Relaxed structures: Imma Zn2SnO4(001) [spinel (100)] on Imma SiB3(100)

2 cells of Zn2SnO4(001) on 1 of SiB3(100), with [010] along [001]; the film is strained by +4.8% and −0.6% in the plane and −2.5% along its normal. The learned potential PET-MAD placed the film on the substrate, for up to three pairs of terminations. DFT then relaxed up to 6 Å on each side of the interface, with the rest of the substrate held and the rest of the film rigid, and the same atoms of each slab alone.

The interface (144 B, 96 O, 48 Si, 24 Sn and 48 Zn atoms), relaxed in r2SCAN+rVV10:
360
Lattice="6.1996 0 0 0 12.5422 0 0 0 64" pbc="T T F"
Si 0.878 3.12 7.471
Si 5.349 9.391 7.456
B 5.392 0.054 7.939
B 5.416 6.2 7.936
B 0.81 6.325 7.945
B 0.786 12.472 7.94
B 0.09 1.461 8.328
B 0.117 4.791 8.339
B 6.113 7.732 8.329
B 6.087 11.064 8.337
B 1.468 0.83 9.234
B 4.787 1.018 9.213
Si 3.071 1.993 9.237
B 4.809 5.244 9.216
B 1.488 5.439 9.246
B 4.734 7.1 9.232
B 1.415 7.292 9.216
Si 3.13 8.266 9.231
B 1.392 11.515 9.217
B 4.713 11.708 9.241
Si 3.091 4.279 9.26
Si 3.109 10.549 9.258
B 0.035 1.424 10.163
B 0.052 4.848 10.171
B 6.164 7.695 10.163
B 6.149 11.119 10.169
B 5.236 0.046 10.678
B 5.247 6.225 10.677
B 0.963 6.318 10.68
B 0.952 12.495 10.678
Si 0.398 3.131 11.212
Si 5.808 9.403 11.212
Si 2.701 3.131 11.507
Si 3.504 9.402 11.505
B 4.063 0.028 11.941
B 4.067 6.243 11.94
B 2.137 6.299 11.942
B 2.132 12.514 11.94
B 3.08 1.409 12.486
B 3.081 4.861 12.486
B 3.12 7.68 12.486
B 3.12 11.132 12.485
B 1.681 0.869 13.402
B 4.488 0.934 13.402
Si 6.184 1.94 13.402
Si 6.184 4.332 13.402
B 4.488 5.337 13.402
B 1.681 5.402 13.402
B 4.519 7.14 13.402
B 1.712 7.205 13.402
Si 0.016 8.211 13.402
Si 0.016 10.603 13.402
B 1.712 11.608 13.402
B 4.519 11.673 13.402
B 3.084 1.414 14.329
B 3.084 4.857 14.329
B 3.116 7.685 14.329
B 3.116 11.128 14.329
B 4.062 0.02 14.865
B 2.137 6.291 14.865
B 4.062 6.251 14.865
B 2.137 12.522 14.865
Si 2.706 3.136 15.338
Si 3.494 9.407 15.338
Si 0.394 3.136 15.643
Si 5.806 9.407 15.643
B 5.237 0.02 16.116
B 0.963 6.291 16.116
B 5.237 6.251 16.116
B 0.963 12.522 16.116
B 0.016 1.414 16.652
B 0.016 4.857 16.652
B 6.184 7.685 16.652
B 6.184 11.128 16.652
B 1.419 0.869 17.578
B 4.812 0.934 17.578
Si 3.116 1.94 17.578
Si 3.116 4.332 17.578
B 4.812 5.337 17.578
B 1.419 5.402 17.578
B 4.781 7.14 17.578
B 1.388 7.205 17.578
Si 3.084 8.211 17.578
Si 3.084 10.603 17.578
B 1.388 11.608 17.578
B 4.781 11.673 17.578
B 0.016 1.414 18.505
B 0.016 4.857 18.505
B 6.184 7.685 18.505
B 6.184 11.128 18.505
B 5.237 0.02 19.041
B 0.963 6.291 19.041
B 5.237 6.251 19.041
B 0.963 12.522 19.041
Si 0.394 3.136 19.514
Si 5.806 9.407 19.514
Si 2.706 3.136 19.819
Si 3.494 9.407 19.819
B 4.062 0.02 20.292
B 2.137 6.291 20.292
B 4.062 6.251 20.292
B 2.137 12.522 20.292
B 3.084 1.414 20.828
B 3.084 4.857 20.828
B 3.116 7.685 20.828
B 3.116 11.128 20.828
B 1.681 0.869 21.755
B 4.488 0.934 21.755
Si 6.184 1.94 21.755
Si 6.184 4.332 21.755
B 4.488 5.337 21.755
B 1.681 5.402 21.755
B 4.519 7.14 21.755
B 1.712 7.205 21.755
Si 0.016 8.211 21.755
Si 0.016 10.603 21.755
B 1.712 11.608 21.755
B 4.519 11.673 21.755
B 3.084 1.414 22.681
B 3.084 4.857 22.681
B 3.116 7.685 22.681
B 3.116 11.128 22.681
B 4.062 0.02 23.218
B 2.137 6.291 23.218
B 4.062 6.251 23.218
B 2.137 12.522 23.218
Si 2.706 3.136 23.691
Si 3.494 9.407 23.691
Si 0.394 3.136 23.995
Si 5.806 9.407 23.995
B 5.237 0.02 24.468
B 0.963 6.291 24.468
B 5.237 6.251 24.468
B 0.963 12.522 24.468
B 0.016 1.414 25.005
B 0.016 4.857 25.005
B 6.184 7.685 25.005
B 6.184 11.128 25.005
B 1.419 0.869 25.931
B 4.812 0.934 25.931
Si 3.116 1.94 25.931
Si 3.116 4.332 25.931
B 4.812 5.337 25.931
B 1.419 5.402 25.931
B 4.781 7.14 25.931
B 1.388 7.205 25.931
Si 3.084 8.211 25.931
Si 3.084 10.603 25.931
B 1.388 11.608 25.931
B 4.781 11.673 25.931
B 0.02 4.845 26.829
B 0.014 1.422 26.862
B 6.181 7.663 26.856
B 6.183 11.141 26.852
B 5.231 0.03 27.407
B 5.228 6.228 27.393
B 0.962 6.271 27.4
B 0.968 12.535 27.399
Si 5.771 9.4 27.829
Si 0.378 3.152 27.855
Si 2.693 3.109 28.197
Si 3.458 9.382 28.183
B 4.069 0.019 28.686
B 2.118 6.24 28.678
B 4.061 6.202 28.661
B 2.131 12.535 28.669
B 3.088 1.407 29.247
B 3.072 4.818 29.216
B 3.112 7.628 29.195
B 3.1 11.129 29.181
Si 6.185 4.254 30.015
Si 0.015 8.163 29.957
Si 6.194 10.585 29.956
B 4.502 5.281 30.124
B 1.696 7.147 30.14
B 4.537 7.09 30.111
B 1.678 11.605 30.101
B 4.51 11.634 30.142
B 1.669 0.861 30.154
B 4.493 0.888 30.191
B 1.654 5.341 30.164
Si 6.183 1.875 30.269
B 3.075 4.772 31.039
B 3.142 7.666 30.989
B 3.079 11.049 30.975
B 3.069 1.406 31.082
B 4.026 6.21 31.57
B 2.204 6.261 31.613
B 2.164 12.47 31.582
B 3.963 12.472 31.624
Si 3.111 9.359 31.984
Zn 0 9.383 32.096
Si 3.062 3.116 32.218
Zn 6.161 2.885 32.384
O 4.644 6.18 32.847
O 1.717 9.269 32.933
O 1.55 12.441 32.86
O 1.648 6.276 32.964
O 4.49 9.455 32.957
O 4.503 12.452 32.98
O 1.728 3.168 33.313
O 4.397 3.161 33.312
Zn 0.007 0.438 33.845
Zn 6.166 5.867 33.929
Zn 3.226 5.742 34.038
Zn 2.921 0.466 34.053
Zn 4.617 10.831 34.438
Zn 1.57 7.98 34.457
O 6.177 1.788 35.296
O 6.152 4.475 35.309
O 6.147 7.312 35.303
O 0.028 11.53 35.265
O 3.106 7.169 35.408
O 3.075 11.61 35.441
O 3.049 1.752 35.5
Sn 4.611 3.106 35.452
Sn 1.517 3.151 35.454
O 3.078 4.499 35.528
Sn 4.569 8.572 35.586
Sn 1.573 10.251 35.575
Zn 3.09 0.273 36.991
Zn 3.048 5.989 36.986
O 4.728 3.074 37.51
O 1.399 3.177 37.512
O 1.377 9.62 37.644
Zn 6.196 1.593 37.74
Zn 6.136 4.661 37.743
O 4.758 9.181 37.656
O 1.376 0.088 37.83
O 4.76 6.169 37.829
O 1.349 6.265 37.832
Zn 0.176 7.926 37.785
Zn 5.963 10.872 37.791
O 4.79 12.534 37.833
Zn 3.066 3.13 38.72
Zn 3.066 9.402 38.72
O 3.068 1.419 39.847
O 3.066 4.839 39.847
O 3.068 7.69 39.847
O 3.066 11.11 39.847
O 6.169 1.42 39.87
O 6.165 4.838 39.872
Sn 1.517 6.265 39.859
Sn 4.617 6.266 39.859
O 6.169 7.691 39.87
O 6.165 11.109 39.872
Sn 1.517 12.536 39.859
Sn 4.617 12.537 39.859
Zn 6.167 3.13 40.999
Zn 6.167 9.401 40.999
O 1.642 6.263 41.892
O 4.491 6.265 41.892
O 1.642 12.534 41.892
O 4.491 12.536 41.892
Zn 3.066 1.561 41.973
Zn 3.067 4.696 41.97
Zn 3.066 7.832 41.973
Zn 3.067 10.967 41.97
O 1.641 3.127 42.051
O 4.492 3.128 42.05
O 1.641 9.398 42.051
O 4.492 9.399 42.05
Zn 6.166 6.266 42.944
Zn 6.166 12.537 42.944
O 3.065 1.702 44.096
O 6.166 1.703 44.071
Sn 1.518 3.13 44.083
Sn 4.617 3.129 44.083
O 3.069 4.556 44.094
O 6.168 4.555 44.071
O 3.065 7.974 44.096
O 6.166 7.974 44.071
Sn 1.518 9.401 44.083
Sn 4.617 9.4 44.083
O 3.069 10.827 44.094
O 6.168 10.826 44.071
Zn 3.068 6.266 45.223
Zn 3.068 12.537 45.223
O 1.392 3.13 46.116
O 4.742 3.127 46.116
O 1.392 9.401 46.116
O 4.742 9.398 46.116
Zn 6.167 1.561 46.194
Zn 6.166 4.696 46.196
Zn 6.167 7.832 46.194
Zn 6.166 10.967 46.196
O 1.392 6.263 46.274
O 4.741 6.263 46.275
O 1.392 12.534 46.274
O 4.741 12.534 46.275
Zn 3.066 3.13 47.167
Zn 3.066 9.402 47.167
O 3.068 1.419 48.295
O 6.169 1.42 48.318
O 3.066 4.839 48.294
O 6.165 4.838 48.319
Sn 1.517 6.265 48.307
Sn 4.617 6.266 48.307
O 3.068 7.69 48.295
O 6.169 7.691 48.318
O 3.066 11.11 48.294
O 6.165 11.109 48.319
Sn 1.517 12.536 48.307
Sn 4.617 12.537 48.307
Zn 6.167 3.13 49.447
Zn 6.167 9.401 49.447
O 1.642 6.263 50.339
O 4.491 6.265 50.34
O 1.642 12.534 50.339
O 4.491 12.536 50.34
Zn 3.066 1.561 50.42
Zn 3.067 4.696 50.418
Zn 3.066 7.832 50.42
Zn 3.067 10.967 50.418
O 1.641 3.127 50.498
O 4.492 3.128 50.498
O 1.641 9.398 50.498
O 4.492 9.399 50.498
Zn 6.166 6.266 51.391
Zn 6.166 12.537 51.391
O 3.066 1.714 52.512
O 6.168 1.712 52.52
Sn 1.519 3.129 52.531
Sn 4.617 3.128 52.531
O 3.068 4.541 52.511
O 6.167 4.543 52.517
O 3.066 7.985 52.512
O 6.168 7.984 52.52
Sn 1.519 9.4 52.531
Sn 4.617 9.399 52.531
O 3.068 10.812 52.511
O 6.167 10.814 52.517
Zn 3.067 6.263 53.566
Zn 3.067 12.535 53.566
O 1.413 3.129 54.577
O 4.719 3.127 54.576
O 1.393 6.262 54.577
O 4.739 6.262 54.578
O 1.413 9.4 54.577
O 4.719 9.398 54.576
O 1.393 12.534 54.577
O 4.739 12.533 54.578
Zn 6.166 1.598 54.652
Zn 6.165 4.659 54.652
Zn 6.166 7.869 54.652
Zn 6.165 10.93 54.652
Zn 3.066 3.128 55.708
Zn 3.066 9.399 55.708
Sn 1.528 6.262 56.578
Sn 4.606 6.263 56.58
Sn 1.528 12.533 56.578
Sn 4.606 12.534 56.58
O 3.067 1.349 56.791
O 6.167 1.313 56.752
O 3.067 4.906 56.792
O 6.166 4.942 56.751
O 3.067 7.62 56.791
O 6.167 7.584 56.752
O 3.067 11.177 56.792
O 6.166 11.213 56.751

The strained slab of Imma Zn2SnO4(001) [spinel (100)] alone (96 O, 24 Sn and 48 Zn atoms), relaxed in r2SCAN+rVV10:
168
Lattice="6.1996 0 0 0 12.5422 0 0 0 38.4" pbc="T T F"
Zn 0.062 3.129 7.412
Zn 0.062 9.4 7.412
O 4.561 -0.001 7.698
O 1.76 6.269 7.697
O 4.561 6.27 7.698
O 1.76 12.54 7.697
Zn 3.16 1.357 7.81
O 1.828 3.133 7.802
O 4.495 3.134 7.802
Zn 3.161 4.911 7.809
Zn 3.16 7.628 7.81
O 1.828 9.404 7.802
O 4.495 9.405 7.802
Zn 3.161 11.182 7.809
Zn 0.061 6.268 8.505
Zn 0.061 12.539 8.505
O 0.062 1.759 9.804
O 0.062 4.51 9.804
O 0.062 8.03 9.804
O 0.062 10.781 9.804
O 3.161 1.726 9.922
Sn 1.633 3.135 9.907
Sn 4.689 3.134 9.907
O 3.162 4.543 9.921
O 3.161 7.997 9.921
Sn 1.633 9.406 9.907
Sn 4.69 9.405 9.907
O 3.162 10.814 9.921
Zn 3.162 6.27 11.003
Zn 3.162 12.541 11.003
O 1.477 3.135 11.927
O 4.846 3.135 11.926
O 1.477 9.406 11.927
O 4.846 9.406 11.927
O 4.84 -0.001 12.048
Zn 0.062 1.559 11.967
Zn 0.062 4.71 11.968
O 1.483 6.27 12.049
O 4.84 6.27 12.048
Zn 0.062 7.83 11.967
Zn 0.062 10.981 11.968
O 1.483 12.541 12.049
Zn 3.162 3.136 12.944
Zn 3.162 9.407 12.944
Sn 1.612 -0.001 14.083
Sn 4.713 0.001 14.083
O 0.065 1.426 14.094
O 3.164 1.425 14.071
O 0.06 4.844 14.096
O 3.161 4.845 14.07
Sn 1.612 6.271 14.083
Sn 4.713 6.272 14.083
O 0.065 7.697 14.094
O 3.164 7.696 14.071
O 0.06 11.115 14.096
O 3.161 11.116 14.07
Zn 0.063 3.136 15.223
Zn 0.063 9.407 15.223
O 4.587 0 16.116
O 1.737 6.269 16.116
O 4.587 6.271 16.116
O 1.737 12.54 16.116
Zn 3.161 1.566 16.196
Zn 3.163 4.702 16.194
Zn 3.161 7.837 16.196
Zn 3.163 10.973 16.194
O 1.736 3.133 16.274
O 4.587 3.134 16.274
O 1.736 9.404 16.274
O 4.587 9.405 16.274
Zn 0.062 0.001 17.167
Zn 0.062 6.272 17.167
O 0.061 1.709 18.294
O 3.16 1.708 18.319
Sn 1.613 3.136 18.307
Sn 4.712 3.135 18.307
O 0.064 4.561 18.295
O 3.164 4.561 18.318
O 0.061 7.98 18.294
O 3.16 7.979 18.319
Sn 1.613 9.407 18.307
Sn 4.712 9.406 18.307
O 0.064 10.832 18.295
O 3.164 10.832 18.318
Zn 3.163 0 19.447
Zn 3.163 6.271 19.447
O 1.487 3.136 20.34
O 4.837 3.133 20.339
O 1.487 9.407 20.34
O 4.837 9.404 20.339
Zn 0.063 1.566 20.418
Zn 0.061 4.702 20.42
Zn 0.063 7.837 20.418
Zn 0.061 10.973 20.42
O 1.488 6.269 20.498
O 4.836 6.268 20.498
O 1.488 12.54 20.498
O 4.836 12.539 20.498
Zn 3.162 3.136 21.391
Zn 3.162 9.407 21.391
Sn 1.612 -0.001 22.531
Sn 4.713 0.001 22.53
O 0.065 1.426 22.542
O 3.164 1.425 22.519
O 0.06 4.844 22.543
O 3.161 4.845 22.518
Sn 1.612 6.271 22.531
Sn 4.713 6.272 22.53
O 0.065 7.697 22.542
O 3.164 7.696 22.519
O 0.06 11.115 22.543
O 3.161 11.116 22.518
Zn 0.063 3.136 23.671
Zn 0.063 9.407 23.671
O 4.587 0 24.564
Zn 3.161 1.566 24.644
Zn 3.163 4.702 24.642
O 1.737 6.269 24.563
O 4.587 6.271 24.564
Zn 3.161 7.837 24.644
Zn 3.163 10.973 24.642
O 1.737 12.54 24.563
O 1.736 3.133 24.722
O 4.587 3.134 24.722
O 1.736 9.404 24.722
O 4.587 9.405 24.722
Zn 0.062 0.001 25.615
Zn 0.062 6.272 25.615
O 0.063 1.718 26.744
O 3.161 1.72 26.736
O 0.063 4.549 26.741
O 3.163 4.547 26.735
O 0.063 7.989 26.744
O 3.161 7.991 26.736
O 0.063 10.82 26.741
O 3.163 10.818 26.735
Sn 1.614 3.135 26.755
Sn 4.712 3.134 26.755
Sn 1.614 9.406 26.755
Sn 4.712 9.405 26.755
Zn 3.162 6.269 27.79
Zn 3.162 12.54 27.79
O 1.508 3.135 28.801
O 4.814 3.133 28.8
O 1.488 6.268 28.8
O 4.835 6.268 28.802
O 1.508 9.406 28.801
O 4.814 9.404 28.8
O 1.488 12.539 28.8
O 4.835 12.539 28.802
Zn 0.062 1.603 28.876
Zn 0.06 4.665 28.876
Zn 0.062 7.874 28.876
Zn 0.06 10.936 28.876
Zn 3.162 3.134 29.932
Zn 3.162 9.405 29.932
Sn 1.623 6.268 30.802
Sn 4.701 6.269 30.804
Sn 1.623 12.539 30.802
Sn 4.701 12.54 30.804
O 0.062 1.319 30.976
O 3.162 1.354 31.015
O 0.061 4.948 30.974
O 3.162 4.912 31.016
O 0.062 7.59 30.976
O 3.162 7.626 31.015
O 0.061 11.219 30.974
O 3.162 11.183 31.016

The interface (144 B, 96 O, 48 Si, 24 Sn and 48 Zn atoms), relaxed in r2SCAN+rVV10:
360
Lattice="6.1996 0 0 0 12.5422 0 0 0 64" pbc="T T F"
Si 0.878 3.12 7.166
Si 5.349 9.391 7.151
B 5.392 0.054 7.634
B 5.416 6.2 7.632
B 0.81 6.325 7.64
B 0.786 12.472 7.636
B 0.09 1.461 8.024
B 0.117 4.791 8.034
B 6.113 7.732 8.025
B 6.087 11.064 8.032
B 1.468 0.83 8.929
B 4.787 1.018 8.909
Si 3.071 1.993 8.932
B 4.809 5.244 8.911
B 1.488 5.439 8.941
B 4.734 7.1 8.928
B 1.415 7.292 8.911
Si 3.13 8.266 8.926
B 1.392 11.515 8.912
B 4.713 11.708 8.936
Si 3.091 4.279 8.955
Si 3.109 10.549 8.953
B 0.035 1.424 9.858
B 0.052 4.848 9.866
B 6.164 7.695 9.859
B 6.149 11.119 9.864
B 5.236 0.046 10.374
B 5.247 6.225 10.372
B 0.963 6.318 10.375
B 0.952 12.495 10.373
Si 0.398 3.131 10.907
Si 5.808 9.403 10.908
Si 2.701 3.131 11.202
Si 3.504 9.402 11.2
B 4.063 0.028 11.636
B 4.067 6.243 11.635
B 2.137 6.299 11.637
B 2.132 12.514 11.635
B 3.08 1.409 12.181
B 3.081 4.861 12.181
B 3.12 7.68 12.181
B 3.12 11.132 12.181
B 1.681 0.869 13.098
B 4.488 0.934 13.098
Si 6.184 1.94 13.098
Si 6.184 4.332 13.098
B 4.488 5.337 13.098
B 1.681 5.402 13.098
B 4.519 7.14 13.098
B 1.712 7.205 13.098
Si 0.016 8.211 13.098
Si 0.016 10.603 13.098
B 1.712 11.608 13.098
B 4.519 11.673 13.098
B 3.084 1.414 14.024
B 3.084 4.857 14.024
B 3.116 7.685 14.024
B 3.116 11.128 14.024
B 4.062 0.02 14.56
B 2.137 6.291 14.56
B 4.062 6.251 14.56
B 2.137 12.522 14.56
Si 2.706 3.136 15.034
Si 3.494 9.407 15.034
Si 0.394 3.136 15.338
Si 5.806 9.407 15.338
B 5.237 0.02 15.811
B 0.963 6.291 15.811
B 5.237 6.251 15.811
B 0.963 12.522 15.811
B 0.016 1.414 16.348
B 0.016 4.857 16.348
B 6.184 7.685 16.348
B 6.184 11.128 16.348
B 1.419 0.869 17.274
B 4.812 0.934 17.274
Si 3.116 1.94 17.274
Si 3.116 4.332 17.274
B 4.812 5.337 17.274
B 1.419 5.402 17.274
B 4.781 7.14 17.274
B 1.388 7.205 17.274
Si 3.084 8.211 17.274
Si 3.084 10.603 17.274
B 1.388 11.608 17.274
B 4.781 11.673 17.274
B 0.016 1.414 18.2
B 0.016 4.857 18.2
B 6.184 7.685 18.2
B 6.184 11.128 18.2
B 5.237 0.02 18.737
B 0.963 6.291 18.737
B 5.237 6.251 18.737
B 0.963 12.522 18.737
Si 0.394 3.136 19.21
Si 5.806 9.407 19.21
Si 2.706 3.136 19.514
Si 3.494 9.407 19.514
B 4.062 0.02 19.987
B 2.137 6.291 19.987
B 4.062 6.251 19.987
B 2.137 12.522 19.987
B 3.084 1.414 20.524
B 3.084 4.857 20.524
B 3.116 7.685 20.524
B 3.116 11.128 20.524
B 1.681 0.869 21.45
B 4.488 0.934 21.45
Si 6.184 1.94 21.45
Si 6.184 4.332 21.45
B 4.488 5.337 21.45
B 1.681 5.402 21.45
B 4.519 7.14 21.45
B 1.712 7.205 21.45
Si 0.016 8.211 21.45
Si 0.016 10.603 21.45
B 1.712 11.608 21.45
B 4.519 11.673 21.45
B 3.084 1.414 22.376
B 3.084 4.857 22.376
B 3.116 7.685 22.376
B 3.116 11.128 22.376
B 4.062 0.02 22.913
B 2.137 6.291 22.913
B 4.062 6.251 22.913
B 2.137 12.522 22.913
Si 2.706 3.136 23.386
Si 3.494 9.407 23.386
Si 0.394 3.136 23.69
Si 5.806 9.407 23.69
B 5.237 0.02 24.163
B 0.963 6.291 24.163
B 5.237 6.251 24.163
B 0.963 12.522 24.163
B 0.016 1.414 24.7
B 0.016 4.857 24.7
B 6.184 7.685 24.7
B 6.184 11.128 24.7
B 1.419 0.869 25.626
B 4.812 0.934 25.626
Si 3.116 1.94 25.626
Si 3.116 4.332 25.626
B 4.812 5.337 25.626
B 1.419 5.402 25.626
B 4.781 7.14 25.626
B 1.388 7.205 25.626
Si 3.084 8.211 25.626
Si 3.084 10.603 25.626
B 1.388 11.608 25.626
B 4.781 11.673 25.626
B 0.019 1.423 26.545
B 0.017 4.849 26.545
B 6.183 7.693 26.545
B 6.18 11.12 26.545
B 5.24 0.022 27.091
B 0.96 6.287 27.091
B 5.24 6.255 27.091
B 0.96 12.52 27.091
Si 0.358 3.137 27.571
Si 5.842 9.406 27.571
Si 2.679 3.138 27.885
Si 3.521 9.406 27.885
B 4.088 0.025 28.37
B 2.112 6.28 28.37
B 4.088 6.263 28.37
B 2.112 12.518 28.369
B 3.077 1.415 28.907
B 3.101 4.857 28.91
B 3.098 7.687 28.908
B 3.122 11.129 28.909
B 1.643 0.885 29.831
B 4.514 0.951 29.843
B 4.537 5.348 29.83
B 1.665 5.362 29.848
B 1.663 7.197 29.829
B 4.535 7.182 29.847
B 1.686 11.593 29.843
B 4.556 11.659 29.832
Si 6.187 2.015 29.859
Si 6.198 4.258 29.862
Si 0.002 8.286 29.861
Si 0.013 10.53 29.861
B 3.054 1.454 30.687
B 3.116 4.82 30.689
B 3.083 7.725 30.687
B 3.145 11.091 30.688
B 3.967 0.007 31.232
B 2.232 6.289 31.234
B 3.967 6.258 31.234
B 2.232 12.54 31.232
Si 3.085 3.14 32.275
Si 3.114 9.415 32.276
Sn 4.757 0.201 33.258
Sn 1.443 6.085 33.259
Sn 4.757 6.465 33.259
Sn 1.442 12.35 33.258
O 0.124 1.46 33.387
O 3.419 1.955 33.356
O 2.768 4.327 33.359
O 6.08 4.82 33.388
O 0.12 7.73 33.387
O 3.431 8.225 33.356
O 2.782 10.599 33.359
O 6.076 11.091 33.388
Zn 0 3.141 34.464
Zn -0.001 9.41 34.464
O 4.471 0.04 35.248
O 1.729 6.245 35.25
O 4.47 6.308 35.25
O 1.729 12.513 35.248
Zn 3.065 1.607 35.419
Zn 3.132 4.675 35.42
Zn 3.067 7.878 35.42
Zn 3.135 10.947 35.42
O 1.657 3.112 35.559
O 4.541 3.169 35.557
O 1.658 9.383 35.557
O 4.542 9.44 35.558
Zn 0 0.005 36.346
Zn 0 6.276 36.347
O 6.197 1.695 37.528
O 0.002 4.586 37.528
O 6.197 7.967 37.528
O 0.002 10.857 37.528
O 3.1 1.71 37.555
Sn 1.548 3.143 37.556
Sn 4.651 3.139 37.555
O 3.099 4.571 37.555
O 3.1 7.981 37.555
Sn 1.548 9.414 37.555
Sn 4.651 9.41 37.556
O 3.099 10.843 37.555
Zn 3.1 0.006 38.681
Zn 3.1 6.277 38.681
O 1.424 3.141 39.574
O 4.774 3.139 39.574
O 1.424 9.412 39.574
O 4.774 9.41 39.574
O 1.425 0.004 39.733
O 4.774 0.003 39.733
Zn 0.001 1.572 39.652
Zn 6.199 4.707 39.655
O 1.425 6.275 39.733
O 4.774 6.274 39.733
Zn 0.001 7.843 39.652
Zn 6.199 10.979 39.655
Zn 3.099 3.142 40.626
Zn 3.099 9.413 40.626
Sn 1.55 0.005 41.766
Sn 4.65 0.006 41.765
O 0.002 1.432 41.776
O 3.101 1.431 41.753
O 6.197 4.849 41.778
O 3.099 4.85 41.753
Sn 1.55 6.276 41.766
Sn 4.65 6.277 41.765
O 0.002 7.703 41.776
O 3.101 7.702 41.753
O 3.099 11.121 41.753
O 6.197 11.12 41.778
Zn 0.001 3.141 42.905
Zn 0.001 9.412 42.905
O 1.675 0.003 43.798
O 4.524 0.006 43.798
O 1.675 6.274 43.798
O 4.524 6.277 43.798
Zn 3.099 1.572 43.879
Zn 3.1 4.707 43.876
Zn 3.099 7.843 43.879
Zn 3.1 10.979 43.876
O 1.674 3.138 43.957
O 4.525 3.139 43.956
O 1.674 9.409 43.957
O 4.525 9.41 43.956
Zn 6.199 0.006 44.85
Zn 6.199 6.277 44.85
O 3.098 1.714 46.002
O 6.198 1.715 45.977
Sn 1.55 3.142 45.989
Sn 4.649 3.141 45.989
O 0.001 4.566 45.977
O 3.102 4.567 46
O 3.098 7.985 46.002
O 6.198 7.986 45.977
Sn 1.55 9.413 45.989
Sn 4.649 9.412 45.989
O 0.001 10.837 45.977
O 3.102 10.838 46
Zn 3.1 0.006 47.129
Zn 3.1 6.277 47.129
O 1.424 3.141 48.022
O 4.774 3.139 48.022
O 1.424 9.412 48.022
O 4.774 9.41 48.022
Zn 0.001 1.572 48.1
Zn 6.199 4.707 48.102
Zn 0.001 7.843 48.1
Zn 6.199 10.979 48.102
O 1.425 0.004 48.18
O 4.774 0.003 48.181
O 1.425 6.275 48.18
O 4.774 6.274 48.181
Zn 3.099 3.142 49.073
Zn 3.099 9.413 49.073
Sn 1.55 0.005 50.213
Sn 4.65 0.006 50.213
O 0.002 1.432 50.224
O 3.101 1.431 50.201
O 6.197 4.849 50.225
O 3.099 4.85 50.2
Sn 1.55 6.276 50.213
Sn 4.65 6.277 50.213
O 0.002 7.703 50.224
O 3.101 7.702 50.201
O 3.099 11.121 50.2
O 6.197 11.12 50.225
Zn 0.001 3.141 51.353
Zn 0.001 9.412 51.353
O 1.675 0.003 52.245
O 4.524 0.006 52.246
O 1.675 6.274 52.245
O 4.524 6.277 52.246
Zn 3.099 1.572 52.326
Zn 3.1 4.707 52.324
Zn 3.099 7.843 52.326
Zn 3.1 10.979 52.324
O 1.683 3.14 52.365
O 4.516 3.14 52.364
O 1.683 9.411 52.365
O 4.516 9.411 52.364
Zn 0 0.004 53.284
Zn 0 6.275 53.284
O 6.199 1.729 54.378
Sn 1.529 3.139 54.392
Sn 4.67 3.139 54.391
O 0 4.549 54.377
O 6.199 8 54.378
Sn 1.529 9.41 54.392
Sn 4.67 9.41 54.391
O 0 10.82 54.377
O 3.1 1.761 54.482
O 3.101 4.516 54.48
O 3.1 8.032 54.482
O 3.101 10.787 54.48
Zn 3.099 0.001 55.785
Zn 3.099 6.272 55.785
Zn 0.001 1.357 56.487
O 1.337 3.137 56.499
O 4.867 3.137 56.498
Zn 6.198 4.917 56.489
Zn 0.001 7.628 56.487
O 1.337 9.408 56.499
O 4.867 9.408 56.498
Zn 6.198 11.188 56.489
O 1.399 0 56.594
O 4.796 0.004 56.598
O 1.399 6.271 56.594
O 4.796 6.275 56.598
Zn 3.102 3.131 56.912
Zn 3.102 9.402 56.912
